Relaxed structures from a DFT study of an adatom of Al on free-standing monolayer InSe

They can include metastable forms and reference structures, such as a clean host or a free molecule. Learned potentials proposed many of the starting structures, and made any amorphous part.

A slab (AlIn72Se72, charge +2, net moment 1 μB), relaxed in r2SCAN+rVV10:
145
Lattice="24.0428 0 0 -12.0214 20.8217 0 0 0 21" pbc="T T F"
Se 0.023 2.327 7.278
Se 20.014 2.326 7.275
Se -2.003 5.848 7.315
Se -9.962 19.633 7.314
Se 5.956 19.633 7.315
Se 10.018 19.64 7.277
Se 4.035 2.31 7.383
Se 8.02 2.315 7.405
Se 12.016 2.315 7.405
Se 16.001 2.31 7.383
Se 2.015 5.81 7.383
Se 6.018 5.788 7.406
Se 10.018 5.785 7.413
Se 14.018 5.788 7.406
Se 18.021 5.81 7.383
Se -4.011 9.275 7.388
Se 0.004 9.274 7.388
Se 4.011 9.259 7.405
Se 8.016 9.254 7.413
Se 12.02 9.254 7.413
Se 16.025 9.259 7.405
Se -6.009 12.725 7.399
Se -2.003 12.731 7.395
Se 2.003 12.725 7.4
Se 6.009 12.719 7.406
Se 10.018 12.716 7.406
Se 14.027 12.719 7.405
Se -7.999 16.181 7.388
Se -4.002 16.192 7.396
Se -0.005 16.192 7.396
Se 3.992 16.182 7.388
Se 7.998 16.172 7.383
Se 12.038 16.173 7.384
Se -5.991 19.658 7.388
Se -2.003 19.664 7.399
Se 1.984 19.658 7.388
In -2.004 3.506 8.46
In -11.99 20.803 8.46
In 7.984 20.805 8.461
In 2.015 3.477 8.569
In 18.023 3.476 8.567
In -4.009 6.969 8.642
In 0.003 6.969 8.642
In -9.994 17.336 8.642
In 5.988 17.335 8.642
In 10.018 17.34 8.568
In -7.988 20.81 8.642
In 3.982 20.809 8.642
In 8.025 0 8.679
In 12.011 0 8.679
In 6.035 3.482 8.68
In 10.018 3.476 8.688
In 14.001 3.482 8.679
In 8.022 6.945 8.692
In 12.014 6.945 8.692
In 4.029 6.956 8.679
In 16.006 6.956 8.679
In -6.016 10.42 8.679
In -2.003 10.427 8.67
In 2.009 10.42 8.679
In 6.015 10.409 8.689
In 10.018 10.402 8.692
In 14.021 10.409 8.688
In -8.009 13.872 8.679
In -4.005 13.882 8.678
In -0.002 13.882 8.678
In 4.002 13.872 8.679
In 8.013 13.855 8.68
In 12.024 13.854 8.68
In -5.997 17.344 8.67
In -2.003 17.349 8.678
In 1.99 17.344 8.67
In -2.005 3.608 11.233
In -11.901 20.752 11.233
In 7.896 20.754 11.234
In 2.176 3.57 11.364
In 17.862 3.569 11.363
In -4.015 6.969 11.429
In 0.009 6.969 11.43
In 10.018 17.154 11.364
In -9.997 17.33 11.43
In 5.991 17.329 11.43
In -7.985 20.815 11.43
In 3.978 20.815 11.43
In 8.023 -0.002 11.465
In 12.013 -0.002 11.465
In 6.047 3.483 11.469
In 10.018 3.475 11.476
In 13.989 3.484 11.469
In 8.023 6.946 11.48
In 12.013 6.946 11.48
In 4.036 6.966 11.469
In 16 6.965 11.469
In -6.013 10.419 11.465
In -2.003 10.422 11.457
In 2.007 10.42 11.465
In 6.015 10.409 11.477
In 10.018 10.402 11.48
In 14.021 10.409 11.477
In 8.008 13.844 11.469
In 12.028 13.844 11.469
In -8.008 13.874 11.465
In -4.005 13.882 11.464
In -0.002 13.883 11.464
In 4.001 13.875 11.465
In -6.001 17.346 11.457
In -2.003 17.349 11.464
In 1.994 17.346 11.457
Se -0.073 2.271 12.592
Se 20.109 2.272 12.597
Se 10.019 19.75 12.594
Se 4.001 2.307 12.727
Se 16.036 2.307 12.726
Se -2.003 5.762 12.692
Se 1.994 5.782 12.727
Se 18.042 5.781 12.725
Se -4.004 9.246 12.734
Se -0.003 9.246 12.734
Se -6.008 12.726 12.747
Se -2.003 12.722 12.743
Se 2.001 12.726 12.747
Se -8.019 16.201 12.734
Se -4.009 16.196 12.743
Se 0.002 16.196 12.743
Se 4.012 16.202 12.735
Se 8.012 16.205 12.727
Se 12.024 16.205 12.726
Se -10.036 19.676 12.694
Se -6.019 19.666 12.734
Se -2.003 19.663 12.747
Se 2.012 19.666 12.735
Se 6.03 19.676 12.692
Se 8.016 2.308 12.755
Se 12.021 2.307 12.755
Se 6.01 5.784 12.756
Se 10.018 5.782 12.76
Se 14.026 5.784 12.756
Se 4.002 9.258 12.755
Se 8.013 9.255 12.76
Se 12.023 9.255 12.76
Se 16.034 9.258 12.755
Se 6.005 12.727 12.755
Se 10.018 12.725 12.757
Se 14.031 12.727 12.755
Al 22.041 1.157 13.725

A slab (AlIn72Se72, charge +2, net moment 1 μB), relaxed in r2SCAN+rVV10:
145
Lattice="24.0428 0 0 -12.0214 20.8217 0 0 0 21" pbc="T T F"
Se 0.003 2.443 7.186
Se -9.905 19.603 7.187
Se 9.909 19.602 7.185
Se 4.038 2.332 7.34
Se 20.008 2.332 7.34
Se 12.023 16.163 7.339
Se 8.03 2.315 7.391
Se 12.023 2.312 7.401
Se 16.016 2.315 7.39
Se -2.011 5.819 7.376
Se 2.015 5.818 7.376
Se 6.02 5.797 7.39
Se 10.022 5.787 7.4
Se 14.024 5.787 7.4
Se 18.027 5.797 7.39
Se -4.007 9.263 7.401
Se 0.002 9.27 7.39
Se 4.01 9.263 7.402
Se 8.013 9.257 7.401
Se 12.023 9.253 7.4
Se 16.033 9.257 7.401
Se -6.003 12.721 7.401
Se -2 12.727 7.402
Se 2.003 12.727 7.401
Se 6.006 12.721 7.401
Se 10.013 12.714 7.391
Se 14.034 12.714 7.39
Se -7.988 16.171 7.376
Se -3.993 16.189 7.391
Se 0.002 16.194 7.401
Se 3.996 16.188 7.39
Se 7.992 16.171 7.375
Se -5.975 19.658 7.375
Se -1.994 19.664 7.402
Se 1.998 19.664 7.401
Se 5.979 19.658 7.375
In 0.001 0.002 8.056
In 4.031 0.007 8.561
In 20.017 0.006 8.559
In 2.021 3.487 8.561
In 22.026 3.487 8.558
In 10.014 17.332 8.559
In 14.032 17.332 8.559
In 8.041 0.009 8.672
In 12.023 0.004 8.684
In 16.005 0.009 8.672
In 6.046 3.491 8.652
In 10.031 3.479 8.678
In 14.015 3.479 8.678
In 18 3.491 8.652
In 8.028 6.949 8.678
In 12.023 6.942 8.681
In 16.018 6.949 8.678
In 0.002 6.968 8.652
In 4.028 6.96 8.672
In 20.018 6.96 8.672
In -6.011 10.411 8.684
In -2.002 10.42 8.679
In 2.006 10.42 8.679
In 6.015 10.411 8.684
In 10.02 10.398 8.678
In 14.026 10.398 8.678
In 12.023 13.844 8.652
In -3.999 13.878 8.679
In 0.002 13.883 8.681
In 4.003 13.878 8.679
In 8.01 13.857 8.672
In 16.037 13.856 8.672
In -5.987 17.34 8.652
In -1.995 17.349 8.679
In 1.999 17.349 8.679
In 5.99 17.34 8.652
In 0.001 0.003 10.809
In 4.111 0.09 11.358
In 19.937 0.089 11.357
In 2.131 3.515 11.358
In 6.076 3.509 11.442
In 17.97 3.508 11.442
In 21.914 3.515 11.355
In 0.002 6.952 11.434
In 12.023 13.81 11.442
In 10.045 17.222 11.357
In 14.001 17.22 11.356
In -6 17.348 11.434
In 6.004 17.348 11.433
In 8.036 0.01 11.46
In 12.024 0.003 11.472
In 16.011 0.01 11.46
In 10.036 3.479 11.466
In 14.011 3.479 11.466
In 12.023 6.942 11.468
In 4.026 6.955 11.46
In 8.03 6.952 11.466
In 16.016 6.952 11.466
In 20.02 6.955 11.46
In -6.01 10.411 11.472
In -2 10.415 11.466
In 2.003 10.415 11.466
In 6.014 10.412 11.472
In 10.018 10.395 11.465
In 14.028 10.395 11.466
In -4.002 13.882 11.466
In 0.002 13.883 11.468
In 4.005 13.883 11.465
In 8.014 13.862 11.46
In 16.033 13.861 11.46
In -2 17.35 11.466
In 2.004 17.35 11.465
Se 0.001 2.153 12.483
Se -10.156 19.747 12.481
Se 10.161 19.748 12.483
Se 4.032 2.329 12.708
Se 8.022 2.316 12.743
Se 16.024 2.316 12.743
Se 20.015 2.328 12.708
Se -1.991 5.745 12.706
Se 1.994 5.746 12.707
Se 6.017 5.79 12.743
Se 10.02 5.786 12.747
Se 14.026 5.786 12.747
Se 18.03 5.79 12.743
Se 0.002 9.237 12.739
Se -4 9.25 12.747
Se 4.003 9.25 12.747
Se 12.023 9.255 12.747
Se -6.011 12.733 12.747
Se -2.003 12.725 12.746
Se 2.007 12.725 12.746
Se 6.015 12.734 12.747
Se 10.018 12.72 12.742
Se 14.029 12.72 12.743
Se -8.041 16.226 12.706
Se -4.022 16.205 12.738
Se 0.002 16.197 12.746
Se 4.025 16.205 12.738
Se 8.045 16.226 12.706
Se 12.023 16.17 12.708
Se -6.048 19.676 12.707
Se -2.009 19.664 12.747
Se 2.013 19.664 12.747
Se 6.053 19.676 12.706
Se 12.023 2.313 12.751
Se 8.015 9.256 12.751
Se 16.032 9.256 12.751
Al 0.004 0.001 13.815

A slab (AlIn72Se72, net moment 1 μB), relaxed in r2SCAN+rVV10:
145
Lattice="24.0428 0 0 -12.0214 20.8217 0 0 0 21" pbc="T T F"
Se 3.995 2.409 6.853
Se -5.931 19.604 6.85
Se 0.005 2.307 7.032
Se 8.015 2.313 6.962
Se 12.031 2.313 6.984
Se 16.038 2.314 7.009
Se 20.043 2.321 7.015
Se -2.002 5.78 7.019
Se 1.996 5.806 6.994
Se 6.021 5.811 6.974
Se 10.024 5.789 6.984
Se 14.032 5.786 7.002
Se 18.036 5.783 7.017
Se -4.007 9.252 7.02
Se -0.003 9.258 7.008
Se 4.009 9.267 6.995
Se 8.024 9.269 6.994
Se 12.028 9.259 7.008
Se 16.032 9.254 7.016
Se -6.012 12.724 7.018
Se -2 12.717 7.007
Se 2.007 12.724 7.004
Se 6.017 12.73 7.005
Se 10.029 12.738 7.009
Se 14.037 12.723 7.012
Se -8.017 16.199 7.03
Se -3.99 16.174 6.992
Se 0.013 16.187 6.994
Se 4.017 16.195 7.005
Se 8.013 16.192 6.985
Se 12.07 16.225 7.04
Se -9.93 19.714 6.979
Se -1.973 19.658 6.974
Se 2.023 19.663 6.995
Se 6.03 19.665 7.011
Se 10.07 19.689 7.04
In 4.19 0.103 8.203
In 5.988 3.468 8.215
In 10.011 3.465 8.246
In -5.983 17.376 8.249
In 10.019 17.35 8.235
In -4.019 20.8 8.214
In 12.03 -0.001 8.262
In 16.036 -0.001 8.278
In 20.058 0.006 8.27
In -1.994 3.47 8.297
In 2.041 3.48 8.252
In 14.022 3.469 8.273
In 18.034 3.471 8.291
In -4.003 6.939 8.295
In 0.004 6.947 8.287
In 4.014 6.946 8.261
In 8.019 6.945 8.262
In 12.02 6.935 8.272
In 16.029 6.939 8.287
In -6.008 10.412 8.294
In -2 10.411 8.291
In 2.005 10.41 8.279
In 6.014 10.41 8.273
In 10.022 10.414 8.277
In 14.029 10.409 8.289
In -8.008 13.886 8.295
In -3.998 13.879 8.285
In 0.002 13.88 8.279
In 4.008 13.88 8.278
In 8.017 13.885 8.277
In 12.039 13.893 8.268
In 6.017 17.349 8.278
In -9.968 17.447 8.291
In -1.995 17.352 8.26
In 2.006 17.352 8.273
In -11.911 20.814 8.291
In 5.974 3.433 11.003
In 2.037 3.456 11.042
In 10.004 3.46 11.03
In 4.011 6.932 11.046
In 8.005 6.923 11.046
In 9.955 17.313 11.007
In -6.006 17.385 11.039
In -2.008 17.357 11.045
In -8.158 20.743 11.017
In -4.059 20.806 11.002
In -0.02 20.819 11.047
In 16.003 -0.001 11.064
In 19.959 0.033 11.055
In -2 3.463 11.079
In 14.012 3.467 11.058
In 18.024 3.475 11.077
In -4.004 6.938 11.079
In 0.004 6.936 11.07
In 12.014 6.928 11.057
In 16.025 6.936 11.072
In -6.01 10.412 11.078
In -2.002 10.41 11.075
In 2.002 10.405 11.064
In 6.007 10.399 11.058
In 10.006 10.386 11.062
In 14.026 10.398 11.075
In 12.013 13.793 11.053
In -8.017 13.884 11.076
In -4.009 13.885 11.069
In -0.005 13.881 11.064
In 3.999 13.875 11.062
In 8.003 13.868 11.064
In 5.995 17.346 11.065
In -9.985 17.417 11.081
In 1.992 17.351 11.058
In -11.943 20.815 11.081
Se 0.018 2.309 12.335
Se 4.007 2.275 12.31
Se 7.993 2.299 12.276
Se 12.006 2.312 12.322
Se 16.017 2.311 12.34
Se 2.01 5.772 12.324
Se 6.006 5.756 12.303
Se 10.01 5.769 12.321
Se 14.018 5.778 12.339
Se 4.007 9.244 12.333
Se 8.006 9.236 12.334
Se 12.015 9.243 12.338
Se 0.002 9.25 12.347
Se -2.005 12.726 12.346
Se 2 12.721 12.339
Se 6.004 12.715 12.336
Se 10.001 12.703 12.348
Se -8.007 16.208 12.333
Se -4.014 16.205 12.322
Se -0.009 16.197 12.333
Se 3.997 16.191 12.337
Se 11.995 16.177 12.295
Se 9.994 19.647 12.296
Se -6.048 19.683 12.306
Se -2.031 19.673 12.302
Se 1.984 19.663 12.335
Se 5.985 19.658 12.349
Se 20.03 2.314 12.362
Se -2 5.777 12.352
Se 18.029 5.784 12.353
Se 16.029 9.249 12.352
Se -4.006 9.253 12.352
Se -6.014 12.728 12.351
Se 14.024 12.716 12.36
Se 8 16.184 12.353
Se -10.262 19.52 12.677
Al 11.774 18.36 14.15

A slab (AlIn72Se72, net moment 1 μB), relaxed in r2SCAN+rVV10:
145
Lattice="24.0428 0 0 -12.0214 20.8217 0 0 0 21" pbc="T T F"
Se 0.015 2.322 6.998
Se 20.02 2.321 6.993
Se -2.004 5.821 7.021
Se -9.986 19.645 7.022
Se 5.976 19.645 7.018
Se 10.017 19.647 6.993
Se 4.022 2.311 7.062
Se 8.017 2.312 7.078
Se 12.015 2.312 7.076
Se 16.011 2.311 7.059
Se 2.009 5.798 7.062
Se 6.014 5.785 7.08
Se 10.016 5.783 7.081
Se 14.019 5.785 7.076
Se 18.024 5.798 7.058
Se -4.011 9.267 7.066
Se 0.001 9.266 7.068
Se 4.008 9.256 7.077
Se 8.013 9.253 7.081
Se 12.02 9.253 7.08
Se 16.025 9.257 7.075
Se -6.011 12.724 7.074
Se -2.005 12.728 7.073
Se 2.001 12.724 7.075
Se 6.007 12.719 7.076
Se 10.016 12.719 7.077
Se 14.026 12.72 7.076
Se -8.005 16.185 7.067
Se -4.005 16.191 7.073
Se -0.006 16.191 7.073
Se 3.995 16.184 7.066
Se 8.003 16.18 7.06
Se 12.03 16.18 7.059
Se -6 19.66 7.068
Se -2.005 19.662 7.075
Se 1.989 19.659 7.066
In -2.005 3.487 8.219
In -12.007 20.812 8.22
In 7.997 20.811 8.215
In 2.009 3.474 8.296
In 14.011 3.474 8.349
In 18.026 3.472 8.29
In 16.018 6.947 8.348
In -4.01 6.954 8.325
In 0.001 6.953 8.328
In -2.005 10.418 8.346
In 8.011 13.867 8.349
In 12.022 13.868 8.349
In -10.007 17.342 8.326
In -6.005 17.346 8.347
In 1.995 17.346 8.345
In 5.997 17.342 8.325
In 10.017 17.344 8.29
In -8.003 20.816 8.329
In 3.992 20.815 8.325
In 8.019 -0.001 8.352
In 12.014 -0.001 8.351
In 6.021 3.474 8.351
In 10.016 3.472 8.357
In 4.015 6.947 8.351
In 8.017 6.942 8.359
In 12.016 6.942 8.357
In -6.015 10.415 8.35
In 2.005 10.415 8.352
In 6.011 10.408 8.357
In 10.017 10.405 8.357
In 14.022 10.409 8.355
In -8.013 13.875 8.351
In -4.008 13.881 8.352
In -0.003 13.881 8.352
In 4.003 13.875 8.351
In -2.005 17.349 8.352
In -2.003 3.536 10.999
In -11.965 20.79 11
In 7.954 20.786 10.995
In 8.017 -0.001 11.14
In 12.016 -0.001 11.138
In 2.08 3.514 11.091
In 6.026 3.475 11.14
In 10.017 3.472 11.145
In 14.006 3.475 11.137
In 17.955 3.515 11.085
In 8.017 6.942 11.147
In 12.016 6.942 11.145
In -4.013 6.954 11.114
In 0.004 6.953 11.117
In 4.019 6.951 11.14
In 16.014 6.951 11.137
In -6.013 10.414 11.138
In -2.005 10.416 11.133
In 2.004 10.413 11.139
In 6.011 10.409 11.145
In 10.017 10.405 11.145
In 14.022 10.409 11.144
In -8.013 13.877 11.138
In -4.007 13.881 11.139
In -0.002 13.881 11.139
In 4.003 13.877 11.139
In 8.009 13.862 11.138
In 12.024 13.863 11.138
In -10.01 17.339 11.115
In -6.006 17.348 11.134
In -2.005 17.349 11.139
In 1.997 17.348 11.133
In 6 17.339 11.114
In 10.018 17.263 11.086
In -8.002 20.819 11.118
In 3.991 20.819 11.114
Se -0.028 2.297 12.312
Se 20.063 2.295 12.308
Se 10.015 19.697 12.309
Se 4.004 2.308 12.407
Se 8.014 2.31 12.421
Se 12.02 2.309 12.42
Se 16.03 2.309 12.4
Se -2.006 5.766 12.38
Se 1.998 5.784 12.406
Se 6.009 5.783 12.42
Se 10.017 5.782 12.424
Se 14.024 5.783 12.418
Se 18.036 5.784 12.402
Se -4.006 9.248 12.408
Se -0.004 9.248 12.409
Se 4.004 9.255 12.421
Se 8.012 9.254 12.424
Se 12.021 9.254 12.423
Se 16.03 9.255 12.419
Se -6.011 12.724 12.417
Se -2.005 12.723 12.416
Se 2.001 12.724 12.417
Se 6.007 12.725 12.421
Se 10.017 12.724 12.418
Se 14.027 12.725 12.419
Se -8.019 16.198 12.409
Se -4.009 16.194 12.417
Se 0 16.194 12.416
Se 4.01 16.199 12.407
Se 8.011 16.198 12.4
Se 12.023 16.198 12.403
Se -10.035 19.672 12.381
Se -6.018 19.664 12.41
Se -2.005 19.663 12.417
Se 2.008 19.665 12.407
Se 6.024 19.672 12.378
Al 22.024 1.151 14.007

A slab (AlIn72Se72, net moment 1 μB), relaxed in r2SCAN+rVV10:
145
Lattice="24.0428 0 0 -12.0214 20.8217 0 0 0 21" pbc="T T F"
Se 0.002 2.382 6.924
Se -9.958 19.633 6.924
Se 9.959 19.631 6.92
Se 4.026 2.324 7.011
Se 8.024 2.314 7.044
Se 12.02 2.313 7.047
Se 16.021 2.315 7.038
Se 20.019 2.324 6.999
Se -2.008 5.807 7.024
Se 2.009 5.802 7.035
Se 6.016 5.791 7.043
Se 10.019 5.785 7.049
Se 14.023 5.785 7.045
Se 18.03 5.791 7.04
Se -4.007 9.26 7.046
Se 0.001 9.263 7.042
Se 4.008 9.258 7.047
Se 8.013 9.254 7.047
Se 12.022 9.252 7.044
Se 16.031 9.256 7.044
Se -6.005 12.721 7.045
Se -2.001 12.726 7.046
Se 2.002 12.725 7.045
Se 6.006 12.719 7.043
Se 10.016 12.717 7.038
Se 14.03 12.718 7.04
Se -7.996 16.179 7.025
Se -3.998 16.191 7.042
Se 0 16.193 7.045
Se 3.999 16.19 7.036
Se 8 16.179 7.022
Se 12.022 16.175 6.998
Se -5.992 19.661 7.035
Se -2 19.664 7.047
Se 1.997 19.664 7.043
Se 5.99 19.661 7.023
In -0.001 -0.001 7.997
In 20.025 0.004 8.249
In 22.029 3.48 8.247
In 10.016 17.339 8.249
In 14.028 17.338 8.248
In 4.015 0.004 8.261
In 8.027 0.004 8.321
In 12.021 0.001 8.325
In 16.015 0.004 8.313
In 2.011 3.475 8.261
In 6.026 3.479 8.309
In 10.024 3.474 8.326
In 14.019 3.474 8.32
In 18.02 3.478 8.304
In 4.017 6.95 8.321
In 8.02 6.944 8.326
In 12.022 6.941 8.324
In 16.023 6.945 8.32
In -4.013 6.95 8.316
In -0.001 6.953 8.308
In -6.011 10.411 8.325
In -2.003 10.416 8.322
In 2.005 10.415 8.323
In 6.012 10.41 8.326
In 10.018 10.404 8.32
In 14.026 10.404 8.32
In -8.009 13.87 8.316
In -4.003 13.879 8.322
In 0.001 13.882 8.323
In 4.005 13.879 8.319
In 8.01 13.868 8.313
In 12.022 13.867 8.304
In -6 17.345 8.308
In 6.001 17.345 8.299
In -1.999 17.35 8.323
In 2.001 17.351 8.319
In 0.003 0.002 10.756
In 19.992 0.044 11.043
In 21.988 3.493 11.042
In 10.033 17.293 11.043
In 14.018 17.295 11.042
In 4.05 0.041 11.055
In 8.023 0.004 11.109
In 12.022 0 11.114
In 16.021 0.003 11.101
In 2.061 3.487 11.055
In 6.042 3.489 11.099
In 10.026 3.473 11.114
In 14.019 3.475 11.108
In 18.008 3.485 11.094
In -4.01 6.946 11.105
In -0.001 6.947 11.094
In 4.015 6.946 11.109
In 8.021 6.946 11.114
In 12.022 6.941 11.112
In 16.023 6.946 11.108
In -6.01 10.412 11.113
In -2.001 10.414 11.11
In 2.004 10.414 11.11
In 6.011 10.411 11.114
In 10.019 10.404 11.108
In 14.027 10.403 11.108
In -8.011 13.875 11.104
In -4.004 13.882 11.11
In 0.001 13.882 11.111
In 4.007 13.883 11.107
In 8.013 13.874 11.101
In 12.023 13.853 11.094
In -6.006 17.348 11.093
In -2.001 17.351 11.11
In 2.004 17.35 11.106
In 6.01 17.35 11.085
Se -0.002 2.224 12.245
Se -10.096 19.708 12.245
Se 10.092 19.708 12.237
Se 4.018 2.32 12.369
Se 8.018 2.314 12.389
Se 12.025 2.313 12.39
Se 16.029 2.314 12.38
Se 20.033 2.32 12.36
Se -1.996 5.762 12.367
Se 1.996 5.763 12.366
Se 6.013 5.786 12.39
Se 10.02 5.785 12.39
Se 14.026 5.784 12.388
Se 18.032 5.785 12.38
Se 0.001 9.247 12.383
Se -4.003 9.251 12.386
Se 4.005 9.252 12.389
Se 8.015 9.257 12.391
Se 12.023 9.255 12.388
Se 16.03 9.255 12.389
Se -6.011 12.73 12.387
Se -2.003 12.725 12.388
Se 2.006 12.726 12.387
Se 6.013 12.731 12.385
Se 10.018 12.725 12.379
Se 14.026 12.724 12.38
Se -8.03 16.212 12.366
Se -4.013 16.2 12.383
Se 0.003 16.196 12.387
Se 4.019 16.202 12.378
Se 8.032 16.213 12.359
Se 12.024 16.189 12.36
Se -6.033 19.669 12.367
Se -2.006 19.664 12.389
Se 2.01 19.664 12.385
Se 6.035 19.671 12.358
Al 12.006 20.812 14.08

A slab (AlIn72Se72, net moment 1 μB), relaxed in r2SCAN+rVV10:
145
Lattice="24.0428 0 0 -12.0214 20.8217 0 0 0 21" pbc="T T F"
Se 3.993 2.405 6.846
Se -5.937 19.605 6.841
Se 0.002 2.301 7.034
Se 8.016 2.314 6.956
Se 12.03 2.312 6.983
Se 16.035 2.312 7.013
Se 20.038 2.318 7.015
Se -2.007 5.776 7.021
Se 1.991 5.806 6.99
Se 6.016 5.811 6.972
Se 10.022 5.79 6.983
Se 14.029 5.784 7.004
Se 18.032 5.781 7.019
Se -4.011 9.249 7.021
Se -0.008 9.257 7.008
Se 4.004 9.268 6.994
Se 8.019 9.267 6.995
Se 12.024 9.259 7.011
Se 16.027 9.252 7.018
Se -6.017 12.722 7.018
Se -2.004 12.715 7.007
Se 2.003 12.723 7.004
Se 6.014 12.729 7.009
Se 10.022 12.736 7.011
Se 14.031 12.721 7.012
Se -8.023 16.199 7.03
Se -3.994 16.171 6.987
Se 0.011 16.184 6.994
Se 4.013 16.194 7.009
Se 8.008 16.19 6.988
Se 12.063 16.222 7.048
Se -9.938 19.709 6.977
Se -1.976 19.655 6.972
Se 2.018 19.661 6.996
Se 6.025 19.662 7.014
Se 10.064 19.687 7.048
In 4.181 0.098 8.198
In 2.041 3.479 8.246
In 5.985 3.467 8.206
In 10.01 3.464 8.243
In 10.012 17.348 8.242
In -5.984 17.378 8.241
In -4.023 20.8 8.205
In 12.025 -0.002 8.261
In 20.05 0.006 8.275
In -1.997 3.465 8.298
In 14.019 3.467 8.275
In 18.032 3.469 8.294
In 0 6.945 8.286
In 4.008 6.946 8.258
In 8.016 6.943 8.261
In 12.017 6.935 8.274
In 16.025 6.937 8.29
In 20.036 6.936 8.296
In -2.005 10.409 8.291
In 2 10.409 8.28
In 6.01 10.408 8.275
In 10.017 10.412 8.28
In 14.025 10.409 8.292
In 18.03 10.41 8.295
In -8.014 13.885 8.294
In -4.003 13.878 8.284
In -0.002 13.878 8.279
In 4.003 13.878 8.281
In 8.014 13.885 8.282
In 12.034 13.888 8.272
In -1.998 17.348 8.257
In 6.014 17.347 8.283
In -9.973 17.446 8.293
In 2.001 17.351 8.275
In -11.915 20.81 8.296
In 4.009 20.818 8.281
In 5.971 3.429 10.994
In 2.035 3.457 11.037
In 10 3.459 11.027
In 4.006 6.93 11.044
In 7.999 6.919 11.045
In 9.948 17.313 11.013
In -6.01 17.386 11.032
In -2.014 17.355 11.042
In -8.176 20.742 11.012
In -4.068 20.808 10.992
In -0.027 20.818 11.046
In 19.955 0.033 11.06
In 14.009 3.465 11.06
In 18.021 3.473 11.08
In 22.039 3.458 11.079
In 0 6.933 11.069
In 12.01 6.927 11.059
In 16.021 6.934 11.075
In 20.035 6.935 11.081
In -2.007 10.409 11.076
In 1.997 10.403 11.065
In 6.002 10.396 11.059
In 10 10.384 11.065
In 14.023 10.397 11.078
In 18.029 10.41 11.08
In 12.009 13.788 11.056
In -4.014 13.885 11.067
In -0.01 13.879 11.065
In 3.993 13.873 11.066
In 7.999 13.867 11.069
In 16.02 13.883 11.075
In 5.99 17.343 11.07
In -9.991 17.419 11.083
In 1.986 17.35 11.06
In -11.938 20.808 11.086
In 3.977 20.818 11.067
Se 0.019 2.306 12.332
Se 4.005 2.273 12.301
Se 7.989 2.298 12.271
Se 12.001 2.31 12.321
Se 16.014 2.309 12.342
Se 2.007 5.771 12.323
Se 6 5.75 12.299
Se 10.005 5.767 12.321
Se 14.014 5.776 12.341
Se -0.004 9.248 12.347
Se 4.001 9.242 12.333
Se 8 9.232 12.335
Se 12.011 9.242 12.34
Se -2.012 12.725 12.346
Se 1.993 12.718 12.341
Se 5.999 12.713 12.339
Se -8.01 16.209 12.329
Se -4.021 16.206 12.32
Se -0.016 16.196 12.333
Se 3.991 16.189 12.34
Se 11.99 16.173 12.295
Se 9.99 19.648 12.299
Se -6.06 19.686 12.293
Se -2.042 19.672 12.297
Se 1.977 19.663 12.336
Se 20.027 2.313 12.367
Se -2.003 5.773 12.352
Se 18.025 5.782 12.356
Se 16.025 9.247 12.355
Se -4.011 9.251 12.354
Se -6.019 12.728 12.35
Se 9.996 12.7 12.352
Se 14.021 12.715 12.364
Se 7.993 16.182 12.359
Se 5.98 19.656 12.353
Se -10.273 19.509 12.692
Al 11.759 18.348 14.159
